Relaxed structures from a DFT study of W(NtBu)2(NMe2)2 adsorbed on bare W(110)

They can include metastable forms and reference structures, such as a clean host or a free molecule. Learned potentials proposed many of the starting structures, and made any amorphous part.

A slab (C12H30N4W85), relaxed in r2SCAN+rVV10 with the first 42 atoms held:
131
Lattice="12.9382 0 0 -5.9863 11.47 0 0 0 31" pbc="T T F"
W 3.862 0.273 5
W 11.586 0.819 5
W 6.373 1.365 5
W 1.159 1.912 5
W 8.883 2.458 5
W 3.669 3.004 5
W -1.545 3.55 5
W 6.179 4.096 5
W 0.966 4.643 5
W 8.69 5.189 5
W 3.476 5.735 5
W -1.738 6.281 5
W 5.986 6.827 5
W 0.772 7.374 5
W 8.497 7.92 5
W 3.283 8.466 5
W -1.931 9.012 5
W 5.793 9.558 5
W 0.579 10.104 5
W -4.635 10.651 5
W 3.09 11.197 5
W 0 0 7.235
W 7.724 0.546 7.235
W 2.51 1.092 7.235
W 10.235 1.639 7.235
W 5.021 2.185 7.235
W -0.193 2.731 7.235
W 7.531 3.277 7.235
W 2.317 3.823 7.235
W 10.042 4.37 7.235
W 4.828 4.916 7.235
W -0.386 5.462 7.235
W 7.338 6.008 7.235
W 2.124 6.554 7.235
W -3.09 7.101 7.235
W 4.635 7.647 7.235
W -0.579 8.193 7.235
W 7.145 8.739 7.235
W 1.931 9.285 7.235
W -3.283 9.832 7.235
W 4.441 10.378 7.235
W -0.772 10.924 7.235
W 3.886 0.265 9.434
W -1.555 3.558 9.449
W 11.596 0.847 9.492
W 6.38 1.362 9.467
W 1.147 1.902 9.5
W 8.879 2.459 9.474
W 3.661 2.988 9.47
W 6.175 4.096 9.47
W 0.949 4.618 9.485
W 8.679 5.194 9.463
W 3.462 5.711 9.488
W -1.741 6.292 9.464
W 5.983 6.828 9.474
W 0.781 7.371 9.469
W 8.492 7.921 9.466
W 3.292 8.464 9.474
W -1.924 9.013 9.464
W 5.812 9.588 9.503
W 0.593 10.097 9.474
W -4.621 10.657 9.459
W 3.099 11.191 9.476
W 7.724 0.532 11.635
W 10.209 1.634 11.611
W 5.038 2.168 11.601
W 7.527 3.284 11.623
W 10.012 4.394 11.596
W 4.847 4.91 11.637
W -0.396 5.51 11.596
W 7.327 6.005 11.636
W 2.126 6.555 11.632
W -3.1 7.117 11.609
W 4.626 7.625 11.618
W -0.572 8.206 11.636
W 7.158 8.723 11.64
W 1.927 9.281 11.643
W -3.263 9.837 11.586
W -0.771 10.923 11.614
W 2.522 1.094 11.656
W 4.444 10.361 11.66
W -0.277 2.817 11.812
W 2.329 3.768 11.806
W 0.045 0 11.932
N -0.299 2.887 13.784
H 4.911 9.633 13.791
W 1.231 1.635 13.91
H 10.271 4.596 13.898
H 6.969 8.587 13.866
N -5.888 11.436 13.914
H 10.006 2.221 14.021
N 2.484 3.758 13.966
H 4.492 4.493 14.039
H 4.32 2.708 14.164
H 2.471 5.858 14.288
H -2.893 10.691 14.347
C 3.867 3.664 14.441
H 0.88 5.07 14.366
H -1.155 5.407 14.377
C 1.93 4.95 14.614
C -1.869 4.63 14.662
H -4.541 9.273 14.698
C 7.32 9.139 14.764
C 5.075 10.158 14.754
H 4.435 11.034 14.8
C -1.229 3.263 14.877
C 6.569 10.462 14.927
C 10.593 2.227 14.954
H 11.013 1.243 15.114
H 4.362 0 15.289
N 2.514 1.009 15.293
C -2.702 11.251 15.262
H 3.923 3.774 15.532
H 4.742 9.446 15.514
H -2.376 4.954 15.575
H 7.093 8.459 15.591
H 2.045 4.893 15.707
H 9.893 2.461 15.761
H -2.936 10.61 16.127
C -0.498 3.275 16.226
H 0.204 4.103 16.295
H 0.047 2.341 16.379
C 6.797 10.959 16.36
C 2.745 1.708 16.54
H 2.278 2.692 16.536
H -5.084 11.132 16.546
H 12.24 0.414 16.55
H 3.819 1.832 16.728
H -1.219 3.372 17.04
H 6.436 10.212 17.069
H 2.33 1.143 17.389

A slab (C12H30N4W85), relaxed in r2SCAN+rVV10 with the first 42 atoms held:
131
Lattice="12.9382 0 0 -5.9863 11.47 0 0 0 31" pbc="T T F"
W 3.862 0.273 5
W 11.586 0.819 5
W 6.373 1.365 5
W 1.159 1.912 5
W 8.883 2.458 5
W 3.669 3.004 5
W -1.545 3.55 5
W 6.179 4.096 5
W 0.966 4.643 5
W 8.69 5.189 5
W 3.476 5.735 5
W -1.738 6.281 5
W 5.986 6.827 5
W 0.772 7.374 5
W 8.497 7.92 5
W 3.283 8.466 5
W -1.931 9.012 5
W 5.793 9.558 5
W 0.579 10.104 5
W -4.635 10.651 5
W 3.09 11.197 5
W 0 0 7.235
W 7.724 0.546 7.235
W 2.51 1.092 7.235
W 10.235 1.639 7.235
W 5.021 2.185 7.235
W -0.193 2.731 7.235
W 7.531 3.277 7.235
W 2.317 3.823 7.235
W 10.042 4.37 7.235
W 4.828 4.916 7.235
W -0.386 5.462 7.235
W 7.338 6.008 7.235
W 2.124 6.554 7.235
W -3.09 7.101 7.235
W 4.635 7.647 7.235
W -0.579 8.193 7.235
W 7.145 8.739 7.235
W 1.931 9.285 7.235
W -3.283 9.832 7.235
W 4.441 10.378 7.235
W -0.772 10.924 7.235
W 3.875 0.293 9.483
W 11.582 0.817 9.468
W 6.36 1.352 9.49
W 1.154 1.91 9.459
W 8.878 2.46 9.472
W 3.661 2.985 9.487
W -1.55 3.555 9.467
W 6.165 4.072 9.495
W 0.966 4.643 9.461
W 8.688 5.188 9.47
W 3.481 5.731 9.474
W -1.739 6.287 9.468
W 5.988 6.827 9.469
W 0.773 7.368 9.468
W 8.5 7.926 9.464
W 3.289 8.463 9.467
W -1.925 9.031 9.487
W 5.798 9.56 9.47
W 0.579 10.1 9.458
W -4.621 10.665 9.487
W 3.089 11.197 9.461
W 7.755 0.539 11.595
W 10.23 1.64 11.629
W -0.228 2.75 11.583
W 2.3 3.848 11.598
W 10.048 4.38 11.63
W -0.395 5.46 11.633
W 7.346 6.03 11.604
W 2.127 6.551 11.632
W -3.089 7.105 11.633
W 4.64 7.655 11.634
W -0.568 8.153 11.63
W 7.147 8.744 11.634
W 1.963 9.263 11.585
W -3.282 9.835 11.642
W 4.444 10.368 11.633
W 6.912 11.462 11.633
W 7.539 3.281 11.667
W 4.821 4.929 11.651
W 2.461 1.109 11.754
W -0.734 10.883 11.751
W 5.029 2.2 11.861
H 7.36 3.953 13.712
N 2.101 1.202 13.922
H 5.268 5.061 13.869
N -0.5 10.601 13.926
H 0.095 0.518 13.999
N 5.09 2.251 14.002
H -0.201 8.503 14.012
H 7.165 0.429 14.076
H 2.499 3.288 14.055
W 4.094 0.657 14.233
H 0.795 2.824 14.294
H -1.893 9.042 14.278
H 1.538 10.167 14.288
H -4.644 10.726 14.277
C 1.085 0.296 14.464
C 1.834 2.534 14.496
C -0.85 9.286 14.47
C 0.808 10.959 14.504
H 7.722 2.392 14.569
C 7.21 3.349 14.638
C 5.051 4.576 14.84
C 5.721 3.208 14.949
H 3.973 4.523 14.98
H 7.709 3.954 15.4
H 0.963 0.458 15.542
H -0.658 9.257 15.549
H 1.996 2.526 15.583
H 5.47 5.263 15.58
H 0.729 11.08 15.593
N 3.834 0.249 15.949
C 5.6 2.742 16.4
H 6.087 1.777 16.535
H 4.556 2.642 16.688
H -2.653 9.162 16.702
H -4.171 10.063 16.655
H 6.08 3.47 17.056
C -3.239 9.932 17.204
C -2.457 11.252 17.279
H 1.734 0.995 17.505
H -0.526 10.289 17.558
C 2.68 0.826 18.02
H 3.208 1.777 18.097
C -1.157 11.022 18.062
H 5.391 0.481 18.168
H -3.478 9.581 18.21
H 2.459 0.474 19.03
H -1.386 10.644 19.061

A slab (C12H30N4W85), relaxed in r2SCAN+rVV10 with the first 42 atoms held:
131
Lattice="12.9382 0 0 -5.9863 11.47 0 0 0 31" pbc="T T F"
W 3.862 0.273 5
W 11.586 0.819 5
W 6.373 1.365 5
W 1.159 1.912 5
W 8.883 2.458 5
W 3.669 3.004 5
W -1.545 3.55 5
W 6.179 4.096 5
W 0.966 4.643 5
W 8.69 5.189 5
W 3.476 5.735 5
W -1.738 6.281 5
W 5.986 6.827 5
W 0.772 7.374 5
W 8.497 7.92 5
W 3.283 8.466 5
W -1.931 9.012 5
W 5.793 9.558 5
W 0.579 10.104 5
W -4.635 10.651 5
W 3.09 11.197 5
W 0 0 7.235
W 7.724 0.546 7.235
W 2.51 1.092 7.235
W 10.235 1.639 7.235
W 5.021 2.185 7.235
W -0.193 2.731 7.235
W 7.531 3.277 7.235
W 2.317 3.823 7.235
W 10.042 4.37 7.235
W 4.828 4.916 7.235
W -0.386 5.462 7.235
W 7.338 6.008 7.235
W 2.124 6.554 7.235
W -3.09 7.101 7.235
W 4.635 7.647 7.235
W -0.579 8.193 7.235
W 7.145 8.739 7.235
W 1.931 9.285 7.235
W -3.283 9.832 7.235
W 4.441 10.378 7.235
W -0.772 10.924 7.235
W 3.875 0.273 9.465
W 11.612 0.848 9.503
W 6.383 1.371 9.475
W 1.173 1.93 9.48
W 8.887 2.458 9.469
W 3.664 2.971 9.473
W -1.562 3.55 9.463
W 6.174 4.087 9.477
W 0.935 4.627 9.471
W 8.678 5.182 9.474
W 3.469 5.723 9.474
W -1.747 6.284 9.466
W 5.987 6.827 9.465
W 0.775 7.373 9.463
W 8.495 7.929 9.47
W 3.286 8.461 9.474
W -1.93 9.009 9.464
W 5.797 9.564 9.468
W 0.586 10.098 9.457
W -4.617 10.681 9.499
W 3.1 11.193 9.467
W 7.748 0.497 11.594
W 10.201 1.638 11.64
W 9.998 4.371 11.617
W 4.804 4.947 11.601
W -0.393 5.495 11.586
W 7.317 6.029 11.627
W 2.112 6.561 11.638
W -3.109 7.099 11.618
W 4.634 7.662 11.641
W -0.567 8.194 11.614
W 7.146 8.724 11.624
W 1.946 9.261 11.639
W -3.257 9.811 11.646
W 4.456 10.364 11.626
W -0.739 10.905 11.589
W 6.95 11.457 11.62
W 5.073 2.147 11.686
W 7.492 3.312 11.707
W 2.292 3.818 11.695
W 2.57 1.081 11.842
W -0.264 2.784 11.859
N 6.285 2.731 13.45
H 7.301 0.869 13.828
H 5.25 4.591 13.812
H -3.411 9.584 13.782
N 2.28 0.996 13.889
H 9.928 1.925 13.901
N -0.35 2.825 13.89
W 1.579 2.782 13.955
H 10.149 4.273 13.951
H 7.308 10.56 14.082
C 5.764 3.773 14.345
H 0.982 5.675 14.329
H -1.929 10.507 14.293
C 6.772 1.679 14.354
C -2.94 10.213 14.575
H 11.061 0.803 14.715
C 10.566 1.769 14.795
C -2.136 4.248 14.839
H -1.455 5.099 14.789
H 5.941 1.203 14.893
C -1.383 2.923 14.945
H 6.571 4.247 14.92
H 2.591 6.177 14.854
C -3.815 11.406 14.924
H 5.034 3.338 15.035
C -5.265 10.943 15.048
H 7.476 2.1 15.084
C 1.727 5.549 15.117
N 2.116 4.154 15.26
H 0.077 0.293 15.359
H -2.881 9.515 15.415
H 9.867 1.743 15.635
H 10.133 4.376 15.695
H 7.584 10.127 15.77
H 1.302 5.923 16.06
H 3.682 0.811 16.21
C 2.64 0.487 16.272
C -0.749 2.867 16.342
C 2.94 3.991 16.441
H 3.768 4.713 16.433
H -0.175 1.95 16.483
H 3.363 2.992 16.504
H -0.082 3.715 16.495
H 2.023 1.335 16.577
H -3.424 11.191 17.047
H 11.408 2.894 17.104
H 2.353 4.176 17.352

The free adsorbate (C12H30N4W), relaxed in r2SCAN+rVV10:
47
C12H30N4W
W 0.703 0.245 -0.031
C 0.496 -3.578 -1.491
C -0.451 -2.621 -0.757
C -0.899 -3.246 0.569
C -1.671 -2.325 -1.634
N 0.258 -1.403 -0.483
H 1.378 -3.78 -0.882
H 0.822 -3.137 -2.434
H -0.003 -4.526 -1.705
H -1.565 -2.563 1.099
H -1.426 -4.187 0.395
H -0.034 -3.443 1.206
H -1.359 -1.845 -2.563
H -2.354 -1.654 -1.113
H -2.203 -3.248 -1.878
C -1.918 2.16 2.285
C -1.893 1.867 0.779
C -2.987 0.858 0.426
C -2.108 3.166 -0.007
N -0.602 1.34 0.44
H -1.741 1.243 2.849
H -1.139 2.879 2.544
H -2.885 2.573 2.58
H -2.973 0.65 -0.645
H -2.82 -0.079 0.96
H -3.973 1.244 0.695
H -1.331 3.891 0.24
H -3.08 3.603 0.231
H -2.067 2.968 -1.079
C 2.083 1.141 2.503
N 1.902 0.091 1.518
C 2.714 -1.072 1.819
H 3.125 1.491 2.521
H 1.439 1.989 2.283
H 1.842 0.773 3.511
H 3.784 -0.822 1.804
H 2.534 -1.862 1.093
H 2.482 -1.458 2.822
C 2.363 0.299 -2.549
N 1.594 1.059 -1.581
C 1.567 2.472 -1.905
H 3.409 0.633 -2.571
H 1.953 0.43 -3.56
H 2.346 -0.762 -2.305
H 2.578 2.901 -1.89
H 0.949 3.015 -1.193
H 1.158 2.631 -2.914

A slab (C12H30N4W85), relaxed in rev-vdW-DF2 with the first 42 atoms held:
131
Lattice="12.9809 0 0 -6.0061 11.5079 0 0 0 31.1023" pbc="T T F"
W 3.875 0.274 5.016
W 11.624 0.822 5.016
W 6.394 1.369 5.016
W 1.163 1.918 5.016
W 8.912 2.466 5.016
W 3.681 3.014 5.016
W -1.55 3.562 5.016
W 6.199 4.109 5.016
W 0.969 4.658 5.016
W 8.719 5.206 5.016
W 3.487 5.754 5.016
W -1.744 6.302 5.016
W 6.006 6.849 5.016
W 0.774 7.398 5.016
W 8.525 7.946 5.016
W 3.294 8.494 5.016
W -1.937 9.042 5.016
W 5.812 9.589 5.016
W 0.581 10.137 5.016
W -4.65 10.686 5.016
W 3.1 11.234 5.016
W 0 0 7.259
W 7.75 0.548 7.259
W 2.518 1.096 7.259
W 10.269 1.644 7.259
W 5.038 2.192 7.259
W -0.194 2.74 7.259
W 7.556 3.288 7.259
W 2.325 3.836 7.259
W 10.075 4.384 7.259
W 4.844 4.932 7.259
W -0.387 5.48 7.259
W 7.362 6.028 7.259
W 2.131 6.576 7.259
W -3.1 7.124 7.259
W 4.65 7.672 7.259
W -0.581 8.22 7.259
W 7.169 8.768 7.259
W 1.937 9.316 7.259
W -3.294 9.864 7.259
W 4.456 10.412 7.259
W -0.775 10.96 7.259
W 3.897 0.266 9.464
W 11.638 0.85 9.523
W 6.4 1.367 9.497
W 1.149 1.908 9.533
W 8.908 2.466 9.503
W 3.671 2.998 9.501
W -1.559 3.568 9.479
W 6.194 4.109 9.5
W 0.951 4.63 9.517
W 8.708 5.21 9.492
W 3.472 5.728 9.517
W -1.747 6.312 9.494
W 6.002 6.851 9.503
W 0.783 7.394 9.498
W 8.519 7.947 9.494
W 3.302 8.492 9.502
W -1.931 9.043 9.493
W 5.832 9.621 9.531
W 0.594 10.131 9.504
W -4.638 10.695 9.491
W 3.11 11.226 9.505
W 10.241 1.638 11.642
W 5.057 2.173 11.638
W 10.045 4.407 11.633
W -0.4 5.529 11.63
W -3.112 7.139 11.644
W -3.272 9.869 11.623
W 7.746 0.535 11.671
W 2.531 1.1 11.692
W 7.552 3.294 11.659
W 4.865 4.926 11.666
W 7.355 6.023 11.672
W 2.13 6.58 11.662
W 4.64 7.651 11.652
W -0.577 8.236 11.671
W 7.184 8.75 11.667
W 1.931 9.315 11.679
W 4.456 10.397 11.686
W -0.773 10.96 11.651
W 2.332 3.779 11.843
W -0.285 2.825 11.859
W 0.047 0.001 11.972
N -0.319 2.884 13.842
H 10.256 4.569 13.923
H 7.042 8.605 13.907
H 4.956 9.653 13.853
W 1.232 1.644 13.962
N 2.479 3.784 14.008
N -5.888 11.464 13.966
H 10.058 2.134 14.067
H 4.489 4.536 14.088
H 4.327 2.741 14.218
H 2.442 5.897 14.32
H 0.848 5.086 14.383
H -1.205 5.411 14.385
H -2.848 10.768 14.368
C 3.863 3.7 14.496
C 1.903 4.977 14.646
C -1.917 4.627 14.69
H -4.504 9.302 14.743
C 7.393 9.159 14.814
C 5.132 10.171 14.826
C -1.263 3.267 14.931
H 4.49 11.056 14.879
C 10.603 2.222 15.03
C 6.63 10.481 14.986
H 4.415 0.063 15.332
N 2.533 1.029 15.348
H 11.014 1.247 15.296
C -2.671 11.324 15.3
H 3.91 3.814 15.595
H -2.432 4.971 15.603
H 7.173 8.47 15.646
H 4.802 9.453 15.594
H 2.006 4.926 15.749
H 9.857 2.517 15.785
H -2.89 10.66 16.161
C -0.541 3.312 16.291
H 0.151 4.159 16.358
C 6.872 10.977 16.422
H 0.021 2.383 16.465
H 12.363 0.42 16.612
C 2.749 1.722 16.606
H 2.25 2.699 16.618
H -5.04 11.114 16.617
H 3.828 1.875 16.796
H -1.278 3.41 17.102
H 6.481 10.238 17.138
H 2.351 1.129 17.455

A slab (C12H30N4W85), relaxed in vdW-DF2 with the first 42 atoms held:
131
Lattice="13.2824 0 0 -6.1456 11.7751 0 0 0 31.8246" pbc="T T F"
W 3.965 0.28 5.133
W 11.894 0.841 5.133
W 6.543 1.401 5.133
W 1.19 1.963 5.133
W 9.119 2.523 5.133
W 3.767 3.084 5.133
W -1.586 3.644 5.133
W 6.343 4.205 5.133
W 0.992 4.766 5.133
W 8.921 5.327 5.133
W 3.568 5.888 5.133
W -1.784 6.448 5.133
W 6.145 7.009 5.133
W 0.792 7.57 5.133
W 8.723 8.131 5.133
W 3.37 8.691 5.133
W -1.982 9.252 5.133
W 5.947 9.812 5.133
W 0.594 10.373 5.133
W -4.758 10.934 5.133
W 3.172 11.495 5.133
W 0 0 7.427
W 7.929 0.56 7.427
W 2.577 1.121 7.427
W 10.507 1.683 7.427
W 5.155 2.243 7.427
W -0.198 2.804 7.427
W 7.731 3.364 7.427
W 2.379 3.925 7.427
W 10.309 4.486 7.427
W 4.956 5.047 7.427
W -0.396 5.607 7.427
W 7.533 6.168 7.427
W 2.181 6.728 7.427
W -3.172 7.29 7.427
W 4.758 7.85 7.427
W -0.594 8.411 7.427
W 7.335 8.972 7.427
W 1.982 9.532 7.427
W -3.37 10.094 7.427
W 4.559 10.654 7.427
W -0.792 11.215 7.427
W 3.98 0.28 9.693
W 6.546 1.399 9.719
W 9.117 2.52 9.725
W 3.745 3.063 9.732
W -1.585 3.646 9.708
W 6.34 4.203 9.718
W 8.916 5.328 9.714
W 3.548 5.857 9.735
W -1.785 6.459 9.715
W 6.142 7.01 9.713
W 0.8 7.571 9.718
W 8.718 8.128 9.714
W 3.378 8.69 9.715
W -1.978 9.254 9.717
W 5.968 9.844 9.749
W 0.604 10.369 9.726
W -4.745 10.95 9.719
W 3.179 11.485 9.724
W 11.916 0.873 9.755
W 1.179 1.96 9.804
W 0.973 4.729 9.755
W 7.922 0.548 11.945
W 10.492 1.68 11.904
W 5.163 2.223 11.908
W 7.734 3.367 11.93
W 10.289 4.502 11.899
W 4.999 5.045 11.902
W -0.412 5.648 11.902
W 7.54 6.158 11.946
W 2.167 6.761 11.908
W -3.182 7.294 11.919
W 4.748 7.832 11.915
W -0.594 8.435 11.942
W 7.347 8.928 11.919
W -3.352 10.096 11.888
W 4.537 10.633 11.935
W -0.801 11.223 11.927
W 2.559 1.14 12.028
W 1.965 9.543 11.953
W -0.272 2.889 12.223
W 2.443 3.935 12.24
W 7.165 11.7 12.3
N -0.271 2.859 14.277
N 2.738 4.201 14.31
W 1.142 1.448 14.367
H 10.773 4.732 14.398
H 7.322 8.744 14.382
H 5.02 9.801 14.368
N 7.199 11.552 14.357
H 10.311 2.281 14.581
H 4.452 2.982 14.672
H 4.786 4.731 14.685
H 1.057 5.436 14.718
H -2.89 10.968 14.816
H 2.619 6.261 14.877
C 4.051 3.954 14.959
C 2.084 5.31 15.044
H -1.002 5.437 14.995
C -1.776 4.699 15.21
C 7.558 9.267 15.319
H -4.648 9.439 15.348
C 5.248 10.273 15.329
C -1.205 3.279 15.41
C 6.76 10.586 15.449
H 4.632 11.166 15.429
C 10.889 2.293 15.51
H 4.503 0.109 15.667
N 2.563 0.981 15.733
H 11.234 1.284 15.714
C -2.697 11.576 15.697
H 3.954 3.988 16.049
H -2.304 5.013 16.116
H 2.095 5.121 16.125
H 7.288 8.579 16.126
H 4.95 9.562 16.106
H 10.209 2.599 16.312
H -2.844 10.953 16.592
C -0.441 3.273 16.761
H 0.353 4.019 16.767
C 7.016 11.15 16.873
H 12.622 0.307 17.039
C 2.786 1.728 16.985
H -0.007 2.296 16.972
H 2.263 2.681 16.976
H -5.207 11.321 17.049
H 3.855 1.922 17.132
H -1.131 3.507 17.576
H 6.66 10.427 17.612
H 2.433 1.15 17.852

A slab (C12H30N4W85), relaxed in rev-vdW-DF2 with the first 42 atoms held:
131
Lattice="12.9809 0 0 -6.0061 11.5079 0 0 0 31.1023" pbc="T T F"
W 3.875 0.274 5.016
W 11.624 0.822 5.016
W 6.394 1.369 5.016
W 1.163 1.918 5.016
W 8.912 2.466 5.016
W 3.681 3.014 5.016
W -1.55 3.562 5.016
W 6.199 4.109 5.016
W 0.969 4.658 5.016
W 8.719 5.206 5.016
W 3.487 5.754 5.016
W -1.744 6.302 5.016
W 6.006 6.849 5.016
W 0.774 7.398 5.016
W 8.525 7.946 5.016
W 3.294 8.494 5.016
W -1.937 9.042 5.016
W 5.812 9.589 5.016
W 0.581 10.137 5.016
W -4.65 10.686 5.016
W 3.1 11.234 5.016
W 0 0 7.259
W 7.75 0.548 7.259
W 2.518 1.096 7.259
W 10.269 1.644 7.259
W 5.038 2.192 7.259
W -0.194 2.74 7.259
W 7.556 3.288 7.259
W 2.325 3.836 7.259
W 10.075 4.384 7.259
W 4.844 4.932 7.259
W -0.387 5.48 7.259
W 7.362 6.028 7.259
W 2.131 6.576 7.259
W -3.1 7.124 7.259
W 4.65 7.672 7.259
W -0.581 8.22 7.259
W 7.169 8.768 7.259
W 1.937 9.316 7.259
W -3.294 9.864 7.259
W 4.456 10.412 7.259
W -0.775 10.96 7.259
W 3.887 0.277 9.497
W 11.65 0.852 9.532
W 6.402 1.377 9.507
W 1.178 1.938 9.512
W 8.916 2.467 9.498
W 3.675 2.98 9.506
W -1.565 3.563 9.492
W 6.194 4.1 9.508
W 0.938 4.64 9.503
W 8.706 5.198 9.505
W 3.48 5.742 9.5
W -1.753 6.305 9.496
W 6.007 6.851 9.494
W 0.778 7.397 9.492
W 8.523 7.955 9.498
W 3.298 8.489 9.502
W -1.938 9.038 9.494
W 5.816 9.596 9.496
W 0.587 10.131 9.487
W -4.631 10.718 9.528
W 3.11 11.23 9.493
W 7.776 0.497 11.626
W 4.818 4.964 11.631
W -0.397 5.514 11.62
W -0.569 8.222 11.649
W -0.743 10.94 11.628
W 6.971 11.497 11.65
W 10.235 1.64 11.666
W 5.088 2.15 11.726
W 7.521 3.324 11.744
W 2.302 3.836 11.728
W 10.032 4.383 11.655
W 7.345 6.049 11.665
W 2.12 6.585 11.669
W -3.119 7.12 11.654
W 4.649 7.687 11.673
W 7.168 8.754 11.659
W 1.951 9.293 11.674
W -3.271 9.843 11.675
W 4.47 10.399 11.663
W 2.577 1.087 11.888
W -0.269 2.794 11.909
N 6.316 2.737 13.496
H -3.359 9.624 13.838
H 7.301 0.845 13.862
N 2.299 0.997 13.945
N -0.365 2.835 13.945
H 5.304 4.617 13.854
H 9.997 1.836 13.974
W 1.573 2.783 14
H 10.133 4.22 13.985
H 7.371 10.585 14.194
H -1.875 10.566 14.336
C 6.805 1.679 14.402
C 5.811 3.79 14.396
H 0.9 5.672 14.359
C -2.887 10.26 14.635
H -1.528 5.111 14.814
H 11.149 0.779 14.857
C 10.623 1.741 14.893
C -2.188 4.235 14.882
H 2.514 6.227 14.863
H 5.97 1.224 14.969
C -1.397 2.928 15.01
H 6.634 4.258 14.97
C -3.773 11.447 14.995
H 7.542 2.093 15.116
H 5.075 3.362 15.097
C 1.663 5.572 15.145
C -5.218 10.96 15.159
N 2.093 4.186 15.295
H 0.138 0.265 15.505
H -2.808 9.558 15.482
H 9.908 1.73 15.731
H 10.113 4.361 15.741
H -5.272 10.13 15.881
H 1.238 5.949 16.096
H 3.77 0.861 16.239
C 2.73 0.51 16.332
C -0.751 2.914 16.409
H 3.766 4.794 16.434
H 3.384 3.055 16.54
C 2.943 4.055 16.467
H -0.137 2.015 16.559
H -0.113 3.796 16.554
H 2.097 1.349 16.656
H -3.313 11.248 17.117
H 11.445 2.92 17.18
H 2.365 4.248 17.392

A slab (C12H30N4W85), relaxed in vdW-DF2 with the first 42 atoms held:
131
Lattice="13.2824 0 0 -6.1456 11.7751 0 0 0 31.8246" pbc="T T F"
W 3.965 0.28 5.133
W 11.894 0.841 5.133
W 6.543 1.401 5.133
W 1.19 1.963 5.133
W 9.119 2.523 5.133
W 3.767 3.084 5.133
W -1.586 3.644 5.133
W 6.343 4.205 5.133
W 0.992 4.766 5.133
W 8.921 5.327 5.133
W 3.568 5.888 5.133
W -1.784 6.448 5.133
W 6.145 7.009 5.133
W 0.792 7.57 5.133
W 8.723 8.131 5.133
W 3.37 8.691 5.133
W -1.982 9.252 5.133
W 5.947 9.812 5.133
W 0.594 10.373 5.133
W -4.758 10.934 5.133
W 3.172 11.495 5.133
W 0 0 7.427
W 7.929 0.56 7.427
W 2.577 1.121 7.427
W 10.507 1.683 7.427
W 5.155 2.243 7.427
W -0.198 2.804 7.427
W 7.731 3.364 7.427
W 2.379 3.925 7.427
W 10.309 4.486 7.427
W 4.956 5.047 7.427
W -0.396 5.607 7.427
W 7.533 6.168 7.427
W 2.181 6.728 7.427
W -3.172 7.29 7.427
W 4.758 7.85 7.427
W -0.594 8.411 7.427
W 7.335 8.972 7.427
W 1.982 9.532 7.427
W -3.37 10.094 7.427
W 4.559 10.654 7.427
W -0.792 11.215 7.427
W 3.981 0.29 9.724
W 6.553 1.413 9.737
W 1.21 1.987 9.745
W 9.122 2.525 9.72
W 3.758 3.042 9.74
W -1.6 3.646 9.716
W 6.337 4.194 9.734
W 0.955 4.742 9.73
W 8.906 5.317 9.731
W 3.558 5.871 9.722
W -1.795 6.453 9.719
W 6.146 7.012 9.716
W 0.796 7.569 9.712
W 8.719 8.137 9.72
W 3.375 8.687 9.725
W -1.984 9.247 9.716
W 5.951 9.819 9.719
W 0.6 10.365 9.707
W 3.183 11.488 9.713
W 11.924 0.878 9.757
W -4.733 10.971 9.754
W 7.97 0.494 11.887
W 10.479 1.683 11.926
W 10.262 4.483 11.921
W 4.916 5.09 11.891
W -0.413 5.641 11.889
W 7.513 6.19 11.938
W 2.165 6.74 11.934
W -3.195 7.288 11.933
W 4.758 7.868 11.946
W -0.586 8.415 11.92
W 7.338 8.961 11.936
W 1.998 9.505 11.947
W -3.348 10.074 11.93
W 4.578 10.641 11.936
W -0.761 11.193 11.899
W 7.136 11.763 11.911
W 5.215 2.197 12.021
W 7.704 3.407 12.035
W 2.35 3.928 12.021
W 2.653 1.108 12.229
W -0.277 2.859 12.263
N 6.503 2.797 13.856
H 7.46 0.89 14.221
N 2.457 1.116 14.35
N -0.324 2.893 14.342
H 5.498 4.668 14.261
H 10.395 1.772 14.447
W 1.651 2.9 14.375
H -2.905 10.108 14.391
H 10.523 4.302 14.486
H -5.356 10.723 14.727
C 7.023 1.731 14.768
C 6.026 3.867 14.787
H 0.779 5.777 14.826
H -1.625 11.194 14.965
H 2.366 6.446 15.229
C -2.602 10.77 15.211
H 6.867 4.329 15.321
H 11.538 0.785 15.37
H 6.214 1.319 15.387
C 10.992 1.729 15.367
H 7.8 2.138 15.429
C -2.156 4.254 15.4
H -1.507 5.132 15.424
C 2.497 0.094 15.481
C -1.339 2.942 15.47
H 5.337 3.438 15.52
C 1.589 5.736 15.551
N 2.137 4.367 15.668
C -5.039 11.208 15.653
H 0.352 0.17 15.929
H -2.495 10.132 16.094
H 10.282 1.729 16.201
H 10.431 4.31 16.244
H -5 10.446 16.437
H 1.202 6.069 16.524
H 3.901 1.221 16.723
H 3.866 5.095 16.661
C 2.899 0.792 16.805
H 3.589 3.357 16.848
C 3.096 4.321 16.785
C -0.65 2.897 16.864
H -0.049 1.994 16.983
H -0.009 3.764 17.019
H 2.196 1.583 17.072
H 2.907 0.067 17.623
H -1.416 2.892 17.643
H 2.584 4.511 17.739
